Relaxed structures from a DFT study of the gas-phase ligand exchange Rh(CH2CHCH2)(CO)2 + Si2H6 → RhH(CO)2 + CH2CHCH2SiH2SiH3

They can include metastable forms and fragments. Learned potentials proposed many of the starting structures.

The reactants' complex (5 C, 11 H, 2 O, 1 Rh and 2 Si atoms, singlet), relaxed in ωB97X-D3(BJ):
21
pbc="F F F"
Rh 0.543 0.003 0.287
C -0.072 0.221 -1.776
H -1.123 -0.061 -1.861
H 0.193 1.137 -2.312
C 0.926 -0.814 -1.726
H 1.937 -0.584 -2.082
C 0.748 -1.966 -0.964
H 1.594 -2.638 -0.801
H -0.244 -2.403 -0.822
C 0.872 -0.542 2.077
O 1.031 -0.846 3.163
C 2.173 1.129 0.098
O 3.051 1.847 0.046
Si -0.677 1.98 0.697
H -0.817 2.288 2.147
H 0.011 3.154 0.082
H -2.052 1.974 0.122
Si -1.642 -0.798 0.815
H -1.563 -2.2 1.327
H -2.521 -0.847 -0.386
H -2.371 -0.035 1.868

An intermediate (5 C, 11 H, 2 O, 1 Rh and 2 Si atoms, singlet), relaxed in ωB97X-D3(BJ):
21
pbc="F F F"
Rh -0.378 -0.215 0.72
C 0.507 0.647 2.735
H 0.366 1.717 2.562
H 0.169 0.261 3.699
C 1.422 -0.081 1.981
H 1.732 -1.065 2.346
C 1.718 0.271 0.618
H 2.381 -0.394 0.06
H 1.833 1.33 0.367
C -0.856 1.609 0.101
O -1.125 2.634 -0.303
C -2.147 -0.828 1.113
O -3.188 -1.241 1.308
Si -0.433 0.343 -3.09
H -1.754 1.03 -3.005
H -0.299 -0.223 -4.462
H 0.615 1.391 -2.92
Si -0.255 -1.236 -1.393
H 1.024 -1.968 -1.625
H -1.338 -2.237 -1.621
H 0.005 -1.745 0.809
